Relaxed structures: TiCr2AlC2

In TiCr2AlC2, every Al atom was replaced by V, Ru or Ta. Each began in the structure of TiCr2AlC2, and the atoms and the lattice relaxed within its symmetry.

TiCr2AlC2 (P63/mmc), spin-polarized, relaxed in HSE06 (doubtful):
{"group": "P6_3/mmc", "cell": {"a": 2.976, "c": 18.006}, "sites": [["Al", "2b", 0, 0, 0.25], ["C", "4f", "1/3", "2/3", 0.5726], ["Cr", "4f", "1/3", "2/3", 0.1291], ["Ti", "2a", 0, 0, 0]]}

TiCr2AlC2 (P63/mmc), spin-polarized, relaxed in HSEsol (doubtful):
{"group": "P6_3/mmc", "cell": {"a": 2.954, "c": 17.806}, "sites": [["Al", "2b", 0, 0, 0.25], ["C", "4f", "1/3", "2/3", 0.5732], ["Cr", "4f", "1/3", "2/3", 0.1292], ["Ti", "2a", 0, 0, 0]]}

TiCr2RuC2 (P63/mmc), relaxed in HSE06 (doubtful: the cells may be in different spin or electronic states, so their differences needn't come from the stated change):
{"group": "P6_3/mmc", "cell": {"a": 2.831, "c": 17.598}, "sites": [["C", "4f", "1/3", "2/3", 0.5763], ["Cr", "4f", "1/3", "2/3", 0.134], ["Ru", "2b", 0, 0, 0.25], ["Ti", "2a", 0, 0, 0]]}

TiCr2RuC2 (P63/mmc), relaxed in HSEsol (doubtful: the cells may be in different spin or electronic states, so their differences needn't come from the stated change):
{"group": "P6_3/mmc", "cell": {"a": 2.808, "c": 17.523}, "sites": [["C", "4f", "1/3", "2/3", 0.5762], ["Cr", "4f", "1/3", "2/3", 0.1344], ["Ru", "2b", 0, 0, 0.25], ["Ti", "2a", 0, 0, 0]]}

TiCr2TaC2 (P63/mmc), unstable to distortion according to a learned potential, relaxed in HSE06 (doubtful: the cells may be in different spin or electronic states, so their differences needn't come from the stated change):
{"group": "P6_3/mmc", "cell": {"a": 2.89, "c": 18.385}, "sites": [["C", "4f", "1/3", "2/3", 0.5724], ["Cr", "4f", "1/3", "2/3", 0.125], ["Ta", "2b", 0, 0, 0.25], ["Ti", "2a", 0, 0, 0]]}

TiCr2TaC2 (P63/mmc), unstable to distortion according to a learned potential, relaxed in HSEsol (doubtful: the cells may be in different spin or electronic states, so their differences needn't come from the stated change):
{"group": "P6_3/mmc", "cell": {"a": 2.87, "c": 18.271}, "sites": [["C", "4f", "1/3", "2/3", 0.5725], ["Cr", "4f", "1/3", "2/3", 0.1253], ["Ta", "2b", 0, 0, 0.25], ["Ti", "2a", 0, 0, 0]]}

TiCr2VC2 (P63/mmc), held on the lattice of TiCr2AlC2, spin-polarized, relaxed in PBEsol:
{"group": "P6_3/mmc", "cell": {"a": 2.879, "c": 17.681}, "sites": [["C", "4f", "1/3", "2/3", 0.5753], ["Cr", "4f", "1/3", "2/3", 0.1322], ["Ti", "2a", 0, 0, 0], ["V", "2b", 0, 0, 0.25]]}
